Relaxed point defects in LiRb7Si8 (Pa-3)

Each is one defect in a periodic cell, named by the atoms that it adds and removes. Nearby atoms may have rearranged, and its site needn't be the most stable one. Unless it was free, the lattice is the bulk crystal's, which may come from another functional.

One Si vacancy (Li4Rb28Si31, charge +2), relaxed in r2SCAN:
63
Lattice="12.9417 0 0 0 12.9417 0 0 0 12.9417" pbc="T T T"
Rb 9.971 2.507 0.613
Rb 9.384 8.925 0.617
Si 3.938 7.303 0.698
Si 2.491 0.939 0.779
Si 0.779 2.488 0.934
Si 5.76 8.917 0.886
Rb 5.932 3.566 2.407
Si 0.926 0.766 2.477
Si 5.563 7.119 2.515
Si 3.979 8.899 2.475
Rb 0.61 9.97 2.504
Rb 8.911 5.917 2.942
Rb 10.45 12.337 3.005
Rb 2.411 5.935 3.567
Rb 4.083 12.202 3.586
Si 7.304 0.697 3.938
Si 8.899 2.476 3.98
Si 12.065 7.172 3.964
Si 10.478 8.95 4.003
Rb 7.079 9.946 4.037
Rb 12.2 3.58 4.086
Si 7.12 2.511 5.565
Si 12.248 8.972 5.605
Si 8.92 0.885 5.759
Si 10.438 7.347 5.769
Rb 3.572 2.404 5.937
Rb 2.945 8.906 5.916
Rb 6.456 6.454 6.455
Li 12.929 6.467 6.465
Li 6.466 12.927 6.469
Rb 12.881 12.886 6.637
Rb 9.943 4.037 7.075
Si 2.511 5.559 7.119
Rb 9.38 10.473 7.067
Si 3.967 12.058 7.17
Si 0.696 3.933 7.306
Si 5.772 10.432 7.346
Rb 5.916 2.938 8.912
Si 2.473 3.977 8.901
Si 0.883 5.756 8.919
Rb 0.616 9.383 8.921
Si 4.004 10.473 8.95
Si 5.609 12.243 8.971
Rb 8.925 0.615 9.38
Rb 10.477 7.066 9.376
Rb 4.036 7.076 9.942
Rb 2.504 0.606 9.968
Si 7.346 5.767 10.433
Rb 12.333 3.008 10.455
Si 8.95 4.001 10.476
Rb 7.068 9.373 10.476
Si 10.519 10.519 10.525
Si 12.116 12.288 10.476
Si 7.173 3.966 12.062
Si 12.293 10.481 12.116
Rb 3.587 4.085 12.199
Si 8.973 5.608 12.243
Rb 3.008 10.45 12.335
Si 10.48 12.119 12.289
Li 6.469 6.465 12.929
Rb 12.887 6.637 12.887
Rb 6.635 12.882 12.884
Li 12.877 12.879 12.868

One Si vacancy (Li4Rb28Si31, charge -2), relaxed in r2SCAN:
63
Lattice="12.9417 0 0 0 12.9417 0 0 0 12.9417" pbc="T T T"
Li 12.844 0.04 0.023
Li 6.471 6.493 0.004
Rb 12.876 6.28 0.079
Rb 6.706 0.128 0.178
Rb 10.125 2.522 0.585
Rb 9.441 8.947 0.607
Si 3.986 7.359 0.699
Si 0.724 2.447 0.755
Si 5.79 8.986 0.939
Si 2.72 2.08 2.006
Si 0.902 0.594 2.398
Rb 5.866 3.497 2.417
Si 5.594 7.14 2.524
Si 3.994 8.904 2.511
Rb 0.54 9.961 2.464
Rb 8.929 5.842 2.918
Rb 10.571 12.405 2.954
Rb 2.409 5.698 3.398
Rb 3.973 12.299 3.544
Rb 12.448 3.449 3.928
Si 7.338 0.684 4.04
Si 8.931 2.46 4.024
Si 12.025 7.142 4.024
Si 10.449 8.938 4.028
Rb 7.052 10.012 4.053
Si 7.153 2.529 5.622
Rb 3.479 2.397 5.692
Si 12.192 8.955 5.653
Si 8.97 0.916 5.839
Si 10.372 7.346 5.806
Rb 2.886 8.912 5.891
Rb 12.928 0.056 6.387
Li 6.443 0.017 6.499
Rb 6.443 6.422 6.469
Li 12.94 6.459 6.452
Rb 10.045 4.034 7.047
Si 2.53 5.586 7.097
Rb 9.381 10.529 7.076
Si 3.935 12.071 7.196
Si 0.716 3.973 7.293
Si 5.727 10.427 7.372
Rb 5.865 2.928 8.95
Si 2.493 4.003 8.88
Si 0.907 5.787 8.912
Rb 0.594 9.463 8.961
Si 3.976 10.511 9.003
Si 5.59 12.261 8.978
Rb 8.888 0.629 9.448
Rb 10.527 7.098 9.405
Rb 3.984 7.099 10.02
Rb 2.443 0.659 10.151
Si 7.331 5.826 10.412
Si 10.472 10.484 10.449
Si 12.02 12.303 10.449
Rb 12.35 2.97 10.474
Si 8.947 4.068 10.452
Rb 7.051 9.474 10.553
Si 7.196 4.028 12.064
Si 12.233 10.488 12.073
Si 8.981 5.686 12.203
Si 10.386 12.07 12.239
Rb 3.515 4.03 12.301
Rb 2.971 10.798 12.588

One Si vacancy (Li4Rb28Si31, charge +1, atomic moments summing to 0.3 μB), relaxed in r2SCAN:
63
Lattice="12.9417 0 0 0 12.9417 0 0 0 12.9417" pbc="T T T"
Li 0.059 12.895 0.024
Rb 10.063 2.499 0.616
Rb 9.403 8.944 0.6
Si 2.566 0.972 0.744
Si 3.937 7.295 0.677
Si 5.758 8.898 0.899
Si 0.961 2.593 1.121
Rb 5.828 3.484 2.359
Si 5.537 7.084 2.512
Si 3.959 8.872 2.47
Rb 0.589 10.055 2.511
Si 0.926 0.82 2.582
Rb 8.891 5.908 2.92
Rb 10.474 12.36 2.99
Rb 2.359 5.844 3.491
Rb 4.039 12.231 3.548
Si 7.289 0.681 3.942
Si 8.856 2.48 3.961
Si 12.054 7.187 3.952
Si 10.459 8.956 4
Rb 7.056 9.949 4.024
Rb 12.184 3.568 4.094
Si 7.072 2.515 5.541
Si 12.226 8.973 5.607
Si 8.896 0.912 5.761
Si 10.421 7.34 5.756
Rb 3.47 2.371 5.855
Rb 2.921 8.894 5.899
Rb 6.409 6.416 6.402
Li 12.923 6.47 6.455
Li 6.445 12.927 6.462
Rb 12.918 12.932 6.577
Rb 9.924 4.035 7.075
Si 2.496 5.549 7.095
Rb 9.377 10.495 7.063
Si 3.965 12.043 7.169
Si 0.664 3.946 7.324
Si 5.767 10.411 7.338
Rb 5.916 2.917 8.899
Si 2.474 3.968 8.878
Si 0.902 5.767 8.925
Rb 0.601 9.413 8.92
Si 4.006 10.458 8.948
Si 5.615 12.223 8.961
Rb 8.945 0.6 9.415
Rb 10.496 7.081 9.38
Rb 4.04 7.066 9.94
Rb 2.506 0.579 10.003
Si 7.363 5.748 10.424
Rb 12.409 2.99 10.547
Si 8.984 3.995 10.475
Rb 7.073 9.377 10.491
Si 10.507 10.53 10.51
Si 12.127 12.281 10.484
Si 7.21 3.95 12.063
Si 12.296 10.461 12.097
Rb 3.604 4.06 12.186
Si 8.991 5.61 12.234
Si 10.504 12.103 12.304
Rb 2.991 10.49 12.356
Rb 6.555 0.003 12.913
Li 6.477 6.445 12.931
Rb 12.937 6.657 12.919

One Si vacancy (Li4Rb28Si31, charge -1, atomic moments summing to 0.3 μB), relaxed in r2SCAN:
63
Lattice="12.9417 0 0 0 12.9417 0 0 0 12.9417" pbc="T T T"
Li 12.856 0.056 0.044
Li 6.466 6.493 0.001
Rb 12.857 6.323 0.065
Rb 6.786 0.086 0.187
Rb 10.148 2.536 0.576
Rb 9.432 8.934 0.61
Si 3.98 7.396 0.68
Si 0.754 2.478 0.751
Si 5.785 9.012 0.938
Si 2.703 2.071 2.003
Si 0.937 0.597 2.441
Rb 5.892 3.524 2.429
Si 5.588 7.155 2.505
Si 3.988 8.919 2.513
Rb 0.545 9.952 2.473
Rb 8.923 5.851 2.927
Rb 10.584 12.385 2.965
Rb 2.412 5.725 3.394
Rb 3.991 12.281 3.595
Rb 12.422 3.45 3.926
Si 7.335 0.67 4.011
Si 8.931 2.446 3.997
Si 12.024 7.137 4.016
Si 10.451 8.935 4.021
Rb 7.059 9.988 4.079
Si 7.153 2.513 5.594
Si 12.199 8.951 5.64
Rb 3.48 2.394 5.704
Si 8.965 0.894 5.806
Si 10.377 7.345 5.801
Rb 2.893 8.918 5.911
Rb 12.931 0.039 6.407
Li 0 6.457 6.445
Li 6.446 0.012 6.506
Rb 6.444 6.416 6.469
Rb 10.039 4.019 7.025
Si 2.54 5.577 7.085
Rb 9.384 10.517 7.079
Si 3.932 12.088 7.226
Si 0.721 3.968 7.29
Si 5.727 10.446 7.416
Rb 5.869 2.945 8.912
Si 2.498 4.005 8.879
Si 0.916 5.792 8.896
Rb 0.573 9.459 8.964
Si 3.961 10.524 9.028
Si 5.576 12.281 9.015
Rb 8.899 0.63 9.42
Rb 10.51 7.09 9.403
Rb 3.991 7.107 9.991
Rb 2.402 0.67 10.1
Si 8.942 4.053 10.444
Si 7.316 5.801 10.429
Rb 12.351 2.991 10.466
Si 10.462 10.493 10.466
Si 12.013 12.311 10.467
Rb 7.05 9.451 10.552
Si 7.189 3.989 12.06
Si 12.219 10.498 12.091
Si 8.965 5.648 12.218
Rb 3.524 4.087 12.292
Si 10.381 12.081 12.256
Rb 2.939 10.737 12.557

One Si vacancy (Li4Rb28Si31, charge -3, atomic moments summing to 0.4 μB), relaxed in r2SCAN:
63
Lattice="12.9417 0 0 0 12.9417 0 0 0 12.9417" pbc="T T T"
Li 12.937 0.054 0.01
Li 6.471 6.476 0.006
Rb 6.679 0.096 0.07
Rb 12.918 6.264 0.059
Rb 10.055 2.501 0.608
Rb 9.44 8.969 0.591
Si 3.974 7.292 0.704
Si 0.659 2.507 0.845
Si 5.788 8.919 0.895
Si 2.506 2.338 2.347
Si 0.867 0.63 2.442
Rb 5.844 3.49 2.457
Si 5.574 7.119 2.535
Si 3.993 8.903 2.461
Rb 0.54 9.998 2.467
Rb 8.926 5.85 2.906
Rb 10.52 12.415 2.94
Rb 3.967 12.354 3.442
Rb 2.379 5.779 3.472
Si 7.345 0.702 4.046
Rb 12.392 3.49 3.999
Si 12.023 7.161 4.017
Si 10.432 8.94 4.034
Rb 7.027 10.041 3.976
Si 8.923 2.483 4.05
Si 7.153 2.529 5.657
Si 12.181 8.963 5.652
Rb 3.499 2.432 5.789
Si 10.371 7.337 5.802
Rb 2.885 8.915 5.83
Si 8.985 0.93 5.854
Rb 0.005 0.068 6.351
Li 6.461 0.001 6.467
Rb 6.445 6.474 6.463
Li 12.922 6.47 6.479
Rb 10.018 4.038 7.093
Rb 9.378 10.536 7.07
Si 3.965 12.017 7.102
Si 2.484 5.637 7.15
Si 0.701 3.988 7.343
Si 5.755 10.373 7.261
Si 2.486 4.036 8.92
Rb 0.633 9.442 8.925
Si 4.027 10.461 8.913
Si 5.628 12.21 8.886
Rb 5.875 2.903 9.002
Si 0.872 5.792 8.977
Rb 10.528 7.107 9.405
Rb 8.911 0.611 9.46
Rb 2.496 0.611 10.001
Rb 4.009 7.061 10.043
Si 7.366 5.838 10.399
Si 10.499 10.483 10.446
Si 12.098 12.264 10.429
Rb 12.361 2.926 10.51
Si 8.955 4.056 10.489
Rb 7.061 9.48 10.51
Si 7.185 4.067 12.079
Si 12.277 10.447 12.05
Si 8.995 5.707 12.208
Si 10.469 12.073 12.233
Rb 3.513 3.889 12.374
Rb 2.997 10.655 12.454

One interstitial Si atom (Li4Rb28Si33, charge +2), relaxed in r2SCAN:
65
Lattice="12.9417 0 0 0 12.9417 0 0 0 12.9417" pbc="T T T"
Si 2.089 1.459 0.398
Rb 9.71 2.398 0.579
Si 3.996 7.449 0.615
Rb 9.474 8.876 0.579
Si 5.85 9.012 0.853
Si 1.171 3.595 0.998
Si 12.885 1.77 1.676
Si 1.427 0.099 2.269
Rb 5.885 3.524 2.422
Si 5.626 7.151 2.41
Rb 0.62 9.619 2.357
Si 4.077 8.967 2.454
Si 2.174 2.294 2.703
Rb 8.993 5.885 2.849
Rb 10.583 12.271 3.016
Rb 2.483 5.967 3.528
Rb 4.348 12.199 3.728
Si 7.47 0.663 3.907
Si 8.983 2.498 3.988
Si 12.092 7.156 4.033
Si 10.489 8.909 3.977
Rb 7.166 9.89 4.03
Rb 12.19 3.747 4.342
Si 7.169 2.457 5.539
Si 12.221 9.007 5.608
Si 9.032 0.903 5.761
Si 10.422 7.352 5.781
Rb 2.917 8.968 5.874
Rb 3.599 2.49 6.004
Rb 6.52 6.446 6.352
Li 12.938 6.529 6.523
Li 6.555 12.938 6.49
Rb 12.767 0.087 6.761
Rb 9.376 10.486 7.032
Rb 9.906 4.068 7.127
Si 2.458 5.59 7.12
Si 4.012 12.127 7.186
Si 5.778 10.462 7.321
Si 0.669 3.962 7.449
Rb 5.952 2.915 8.904
Si 2.512 4.057 8.948
Rb 0.638 9.446 8.852
Si 4.019 10.517 8.935
Si 0.916 5.828 8.989
Si 5.656 12.25 8.986
Rb 8.96 0.627 9.376
Rb 10.495 7.093 9.354
Rb 2.473 0.653 9.836
Rb 4.1 7.172 9.818
Si 8.977 3.996 10.449
Si 7.375 5.766 10.392
Rb 7.097 9.344 10.406
Si 10.488 10.52 10.441
Si 12.104 12.27 10.422
Rb 12.382 3.042 10.641
Si 12.297 10.415 11.992
Si 7.227 4.006 12.055
Rb 3.866 4.318 12.068
Si 9.039 5.622 12.184
Rb 3.043 10.618 12.333
Si 10.496 12.043 12.264
Rb 0.184 6.816 12.541
Li 12.904 12.741 12.811
Li 6.57 6.536 12.892
Rb 6.86 12.599 12.894

One interstitial Si atom (Li4Rb28Si33, charge -2), relaxed in r2SCAN:
65
Lattice="12.9417 0 0 0 12.9417 0 0 0 12.9417" pbc="T T T"
Li 0.064 12.646 0.066
Rb 6.55 12.895 0.142
Rb 10.173 2.569 0.524
Si 0.623 1.903 0.646
Rb 9.463 8.949 0.647
Si 4.154 7.406 0.653
Si 2.824 0.8 0.917
Si 5.939 9.034 0.976
Si 0.552 4.172 1.113
Si 2.202 2.668 2.353
Rb 5.755 3.459 2.359
Si 5.744 7.124 2.48
Si 4.13 8.883 2.518
Rb 0.675 9.939 2.503
Si 1.121 0.5 2.658
Rb 9.184 5.829 2.78
Rb 10.591 12.462 2.911
Rb 2.356 5.961 3.387
Rb 4.152 12.188 3.678
Si 7.328 0.654 4
Si 8.854 2.479 3.969
Si 10.508 9.062 4.036
Rb 12.297 3.371 4.123
Si 12.075 7.271 4.076
Rb 7.149 9.95 4.127
Si 7.088 2.502 5.572
Rb 3.375 2.404 5.704
Si 12.172 9.058 5.741
Si 8.947 0.934 5.79
Si 10.345 7.445 5.779
Rb 2.911 8.943 5.915
Rb 6.411 6.303 6.264
Li 0.007 6.517 6.447
Li 6.445 0.04 6.533
Rb 0.096 12.817 6.495
Rb 10.005 4.049 7.012
Si 2.541 5.588 7.06
Rb 9.365 10.593 7.123
Si 0.68 4.036 7.329
Si 3.943 12.148 7.293
Si 5.734 10.495 7.387
Rb 5.834 2.928 8.917
Si 2.483 4.04 8.881
Si 0.961 5.873 8.898
Rb 0.621 9.473 8.95
Si 4 10.509 9.023
Si 5.612 12.262 9.066
Rb 10.476 7.09 9.273
Rb 8.941 0.646 9.475
Rb 4.051 7.068 9.962
Rb 2.402 0.65 10.212
Si 7.309 5.783 10.341
Si 8.958 4.057 10.385
Si 12.017 12.266 10.447
Rb 7.082 9.396 10.528
Si 10.473 10.419 10.465
Rb 12.426 3.133 10.632
Si 7.22 4.018 12.019
Si 12.26 10.427 12.039
Si 8.988 5.704 12.1
Si 10.427 12.027 12.241
Rb 3.487 4.054 12.318
Rb 12.783 6.922 12.545
Rb 3.054 10.515 12.454
Li 6.547 6.48 12.907

One interstitial Si atom (Li4Rb28Si33, charge +1, atomic moments summing to 0.4 μB), relaxed in r2SCAN:
65
Lattice="12.9417 0 0 0 12.9417 0 0 0 12.9417" pbc="T T T"
Si 2.079 1.342 0.49
Rb 9.613 2.358 0.574
Si 4.036 7.49 0.587
Rb 9.486 8.883 0.588
Si 5.869 9.067 0.854
Si 1.184 3.628 1.048
Si 12.81 1.8 1.487
Rb 5.906 3.553 2.444
Si 5.652 7.195 2.397
Si 4.085 8.994 2.441
Rb 0.631 9.746 2.396
Si 1.214 0.295 2.624
Si 2.353 2.36 2.655
Rb 9.016 5.883 2.857
Rb 10.59 12.316 2.954
Rb 2.507 5.964 3.477
Rb 4.278 12.306 3.618
Si 7.466 0.681 3.916
Si 8.991 2.511 4.016
Si 12.105 7.164 4.017
Si 10.506 8.928 3.99
Rb 7.154 9.94 4.042
Rb 12.277 3.678 4.284
Si 7.183 2.454 5.569
Si 12.234 8.987 5.627
Si 9.042 0.886 5.759
Si 10.435 7.34 5.772
Rb 2.927 8.962 5.852
Rb 3.582 2.461 5.978
Rb 6.531 6.431 6.408
Li 0.014 6.497 6.504
Li 6.545 12.931 6.475
Rb 12.796 12.933 6.651
Rb 9.385 10.471 7.037
Rb 9.971 4.037 7.112
Si 2.46 5.574 7.109
Si 4.026 12.099 7.161
Si 5.783 10.43 7.34
Si 0.679 3.936 7.461
Rb 5.942 2.9 8.908
Si 2.536 4.049 8.942
Rb 0.644 9.411 8.874
Si 4.011 10.515 8.937
Si 0.929 5.805 8.994
Si 5.655 12.242 8.973
Rb 10.524 7.058 9.348
Rb 8.975 0.617 9.364
Rb 2.44 0.644 9.844
Rb 4.092 7.152 9.835
Si 8.978 3.999 10.45
Si 7.38 5.778 10.359
Rb 7.107 9.355 10.424
Si 10.492 10.442 10.409
Si 12.069 12.232 10.391
Rb 12.428 3.023 10.757
Si 7.194 4.03 12.021
Si 12.269 10.393 11.989
Rb 3.827 4.267 12.112
Si 9.015 5.632 12.177
Si 10.451 12.012 12.201
Rb 3.013 10.671 12.354
Rb 0.196 6.797 12.605
Li 12.878 12.726 12.822
Li 6.562 6.549 12.884
Rb 6.802 12.61 12.884

One interstitial Si atom (Li4Rb28Si33, charge -1, atomic moments summing to 0.4 μB), relaxed in r2SCAN:
65
Lattice="12.9417 0 0 0 12.9417 0 0 0 12.9417" pbc="T T T"
Li 0.038 12.63 0.058
Rb 6.586 12.881 0.138
Rb 10.14 2.573 0.556
Rb 9.454 8.947 0.649
Si 0.674 1.896 0.683
Si 4.138 7.412 0.652
Si 2.832 0.822 0.885
Si 5.928 9.035 0.971
Si 0.579 4.152 1.135
Si 2.221 2.628 2.36
Rb 5.789 3.493 2.358
Si 5.724 7.133 2.483
Si 4.118 8.898 2.515
Rb 0.668 9.92 2.506
Si 1.092 0.517 2.649
Rb 9.163 5.851 2.793
Rb 10.555 12.437 2.943
Rb 2.361 5.986 3.401
Rb 4.138 12.204 3.675
Si 7.323 0.66 3.986
Si 8.85 2.485 3.962
Si 10.511 9.054 4.03
Si 12.079 7.263 4.075
Rb 7.144 9.941 4.126
Rb 12.263 3.384 4.162
Si 7.081 2.503 5.562
Si 12.184 9.056 5.729
Si 8.938 0.938 5.782
Rb 3.404 2.429 5.751
Si 10.356 7.446 5.781
Rb 2.918 8.927 5.92
Rb 6.413 6.306 6.261
Li 6.445 0.035 6.523
Li 12.94 6.512 6.453
Rb 0.068 12.811 6.542
Rb 9.974 4.063 7.016
Si 2.527 5.58 7.065
Rb 9.356 10.582 7.11
Si 0.67 4.027 7.343
Si 3.936 12.134 7.271
Si 5.732 10.489 7.378
Rb 5.853 2.931 8.917
Si 2.482 4.036 8.888
Si 0.955 5.866 8.906
Rb 0.622 9.464 8.945
Si 3.994 10.504 9.011
Si 5.601 12.263 9.046
Rb 10.467 7.102 9.28
Rb 8.933 0.647 9.461
Rb 4.067 7.067 9.947
Rb 2.432 0.645 10.156
Si 7.328 5.774 10.35
Si 8.973 4.046 10.399
Rb 7.071 9.387 10.519
Si 10.467 10.45 10.467
Si 12.031 12.268 10.45
Rb 12.422 3.133 10.605
Si 7.23 4.01 12.027
Si 12.251 10.424 12.034
Si 8.999 5.692 12.118
Rb 3.525 4.069 12.295
Si 10.434 12.04 12.252
Rb 3.062 10.511 12.436
Rb 12.824 6.933 12.51
Li 6.546 6.484 12.91

Rb in place of one Si atom (Li4Rb29Si31, charge +1, atomic moments summing to 0.7 μB), relaxed in r2SCAN:
64
Lattice="12.9417 0 0 0 12.9417 0 0 0 12.9417" pbc="T T T"
Li 6.525 6.534 0.025
Li 12.681 0.091 0.108
Rb 12.676 6.324 0.241
Rb 7.014 12.829 0.316
Rb 10.059 2.532 0.644
Rb 9.385 8.9 0.664
Si 4.101 7.297 0.775
Si 0.732 2.506 0.856
Si 5.758 9.088 0.891
Si 2.557 2.406 2.341
Si 3.946 9.002 2.441
Si 0.891 0.73 2.468
Rb 5.911 3.642 2.488
Rb 0.549 10.026 2.533
Si 5.668 7.335 2.596
Rb 8.917 5.865 2.997
Rb 10.482 12.34 2.958
Rb 2.464 5.896 3.51
Rb 4.002 12.345 3.652
Si 7.33 0.711 3.999
Si 8.97 2.45 4.036
Si 12.034 7.19 3.994
Si 10.424 8.954 4.045
Rb 12.398 3.579 4.051
Rb 7.038 10.062 4.155
Si 7.182 2.517 5.618
Si 12.219 8.994 5.613
Si 8.952 0.851 5.81
Rb 3.558 2.501 5.799
Si 10.428 7.356 5.819
Rb 2.945 8.922 5.897
Rb 12.666 12.916 6.128
Rb 6.582 6.436 6.414
Li 12.939 6.492 6.484
Li 6.467 0.036 6.556
Rb 10.024 4.009 7.102
Si 2.505 5.61 7.103
Rb 9.375 10.464 7.137
Si 3.999 12.058 7.134
Si 0.716 3.987 7.392
Si 5.77 10.464 7.521
Si 2.532 4.085 8.932
Rb 0.477 9.486 8.866
Rb 5.897 2.973 8.954
Si 0.94 5.855 8.962
Si 3.882 10.559 8.986
Si 5.463 12.343 9.07
Rb 2.035 0.706 9.286
Rb 8.871 0.618 9.443
Rb 10.517 7.068 9.448
Rb 4.183 7.081 9.811
Rb 12.347 3.067 10.534
Si 8.952 4.013 10.519
Si 7.384 5.804 10.478
Si 10.482 10.498 10.525
Rb 7.06 9.481 10.563
Si 12.016 12.326 10.557
Si 7.169 3.996 12.105
Rb 2.587 9.658 12.074
Si 12.191 10.51 12.188
Rb 3.498 4.213 12.297
Si 8.99 5.607 12.297
Si 10.349 12.074 12.305
Rb 3.201 0.135 12.69

Rb in place of one Si atom (Li4Rb29Si31, charge +3), relaxed in r2SCAN:
64
Lattice="12.9417 0 0 0 12.9417 0 0 0 12.9417" pbc="T T T"
Li 6.388 6.558 0.054
Si 1.244 1.938 0.419
Rb 9.833 2.398 0.544
Rb 7.051 12.415 0.542
Rb 9.323 8.781 0.721
Si 3.91 7.597 0.789
Si 5.77 9.13 0.975
Si 2.525 2.363 2.261
Si 0.929 0.702 2.357
Rb 5.989 3.663 2.509
Si 5.585 7.283 2.54
Si 4.037 9.105 2.616
Rb 0.61 9.866 2.551
Rb 10.524 12.17 2.96
Rb 8.919 5.819 3.053
Rb 2.536 5.995 3.662
Rb 4.111 12.375 3.661
Si 7.417 0.643 3.914
Si 9.087 2.348 3.964
Si 12.092 7.102 4.039
Si 10.472 8.856 4.092
Rb 12.377 3.574 4.185
Rb 7.104 9.988 4.206
Si 7.266 2.464 5.503
Si 12.262 8.899 5.677
Si 8.995 0.77 5.765
Rb 3.564 2.467 5.87
Si 10.477 7.252 5.857
Rb 2.938 8.916 6.001
Rb 12.569 12.636 6.335
Li 6.499 0.025 6.497
Rb 6.647 6.689 6.515
Li 0.033 6.405 6.592
Rb 10.011 3.913 7.124
Si 3.978 12.086 7.093
Rb 9.388 10.377 7.195
Si 2.529 5.527 7.268
Si 0.739 3.879 7.481
Si 5.767 10.508 7.492
Rb 5.953 3.238 8.62
Rb 0.543 9.307 9.007
Si 3.891 10.622 8.971
Si 5.473 12.411 8.987
Si 2.535 3.941 9.053
Si 0.924 5.699 9.104
Rb 1.88 0.555 9.313
Rb 8.801 0.55 9.446
Rb 10.44 6.939 9.432
Rb 4.062 7.219 9.906
Rb 12.176 2.956 10.488
Si 8.771 3.991 10.508
Si 7.289 5.862 10.507
Si 11.882 12.151 10.469
Rb 6.973 9.494 10.575
Si 10.413 10.294 10.593
Rb 4.503 1.565 11.552
Si 6.958 4.018 12.065
Si 12.194 10.41 12.173
Si 8.853 5.529 12.337
Si 10.316 11.94 12.312
Rb 3.214 4.679 12.354
Rb 2.874 10.575 12.355
Rb 12.659 6.853 12.887
Li 12.668 12.833 12.882

Rb in place of one Si atom (Li4Rb29Si31, charge -1, atomic moments summing to 0.8 μB), relaxed in r2SCAN:
64
Lattice="12.9417 0 0 0 12.9417 0 0 0 12.9417" pbc="T T T"
Li 12.86 0.074 0.041
Li 6.52 6.508 0.052
Rb 12.725 6.272 0.218
Rb 7.135 12.669 0.486
Rb 10.074 2.526 0.619
Rb 9.452 8.885 0.645
Si 0.667 2.614 0.845
Si 4.082 7.324 0.775
Si 5.84 8.996 0.994
Si 0.905 0.681 2.428
Si 2.437 2.468 2.391
Rb 5.884 3.505 2.445
Si 4.024 8.939 2.521
Rb 0.576 10.034 2.48
Si 5.64 7.169 2.614
Rb 8.929 5.832 2.982
Rb 10.54 12.383 2.951
Rb 2.427 5.853 3.509
Rb 3.988 12.37 3.475
Rb 12.384 3.535 4.016
Si 12.035 7.184 4.009
Si 10.436 8.957 4.048
Si 7.352 0.681 4.075
Si 8.967 2.435 4.05
Rb 7.036 10.015 4.153
Si 12.219 8.988 5.627
Si 7.198 2.526 5.653
Rb 3.569 2.469 5.77
Si 10.418 7.361 5.825
Si 8.989 0.888 5.867
Rb 2.914 8.879 5.87
Rb 12.797 12.918 6.033
Li 6.473 0.012 6.53
Li -0.001 6.471 6.484
Rb 6.554 6.453 6.478
Si 4 11.967 7.005
Rb 10.065 4.007 7.109
Si 2.52 5.603 7.13
Rb 9.408 10.517 7.131
Si 0.744 3.961 7.369
Si 5.775 10.394 7.435
Si 2.528 4.057 8.946
Rb 0.508 9.438 8.902
Si 3.897 10.523 8.91
Si 5.462 12.305 8.944
Rb 5.885 2.952 9
Si 0.917 5.811 8.961
Rb 2.041 0.639 9.212
Rb 8.832 0.607 9.514
Rb 10.521 7.095 9.454
Rb 4.103 7.094 9.908
Rb 12.351 3.008 10.543
Si 8.937 4.052 10.498
Si 7.372 5.856 10.461
Si 10.433 10.488 10.515
Si 12.025 12.275 10.493
Rb 6.999 9.516 10.587
Si 7.163 4.045 12.09
Si 12.23 10.442 12.089
Si 8.993 5.655 12.262
Rb 2.796 10.063 12.261
Si 10.44 12.056 12.313
Rb 3.434 4.254 12.356
Rb 3.315 0.614 12.53

Rb in place of one Si atom (Li4Rb29Si31, charge -3), relaxed in r2SCAN:
64
Lattice="12.9417 0 0 0 12.9417 0 0 0 12.9417" pbc="T T T"
Li 12.881 0.091 0.041
Li 6.516 6.492 0.04
Rb 12.776 6.211 0.209
Rb 7.089 12.724 0.384
Rb 9.47 8.939 0.613
Rb 10.027 2.533 0.652
Si 4.071 7.238 0.793
Si 0.615 2.593 0.913
Si 5.848 8.912 0.945
Si 4.017 8.954 2.448
Si 0.835 0.705 2.453
Si 2.438 2.497 2.496
Rb 5.825 3.5 2.464
Rb 0.554 10.078 2.463
Si 5.601 7.161 2.649
Rb 8.911 5.858 2.947
Rb 10.5 12.43 2.937
Rb 2.385 5.859 3.542
Rb 3.927 12.416 3.477
Rb 12.372 3.565 4.047
Si 12.021 7.208 4.001
Si 10.42 8.977 4.046
Rb 7.021 10.074 4.034
Si 7.353 0.721 4.093
Si 8.938 2.493 4.097
Si 12.199 9.001 5.629
Si 7.171 2.541 5.708
Rb 3.551 2.504 5.807
Si 10.398 7.368 5.812
Rb 2.904 8.873 5.786
Si 8.995 0.938 5.901
Rb 12.786 0.118 6.075
Li 6.485 0.004 6.501
Rb 6.503 6.502 6.456
Li 12.911 6.491 6.506
Si 4.039 11.908 6.957
Rb 9.408 10.549 7.103
Rb 10.009 4.06 7.157
Si 2.457 5.655 7.172
Si 5.81 10.305 7.304
Si 0.696 3.998 7.402
Si 3.987 10.434 8.841
Rb 0.567 9.448 8.863
Si 5.56 12.199 8.863
Si 2.502 4.068 8.954
Si 0.89 5.819 9.034
Rb 5.88 2.872 9.094
Rb 2.207 0.594 9.268
Rb 8.855 0.604 9.526
Rb 10.556 7.12 9.454
Rb 4.128 7.01 9.961
Si 7.42 5.852 10.399
Si 8.963 4.037 10.548
Rb 7.034 9.486 10.541
Si 10.469 10.498 10.465
Si 12.105 12.257 10.451
Rb 12.371 2.947 10.575
Si 12.269 10.423 12.04
Si 7.162 4.099 12.099
Si 9.003 5.718 12.237
Rb 2.835 9.982 12.186
Si 10.496 12.064 12.264
Rb 3.405 4.125 12.421
Rb 3.283 0.531 12.747
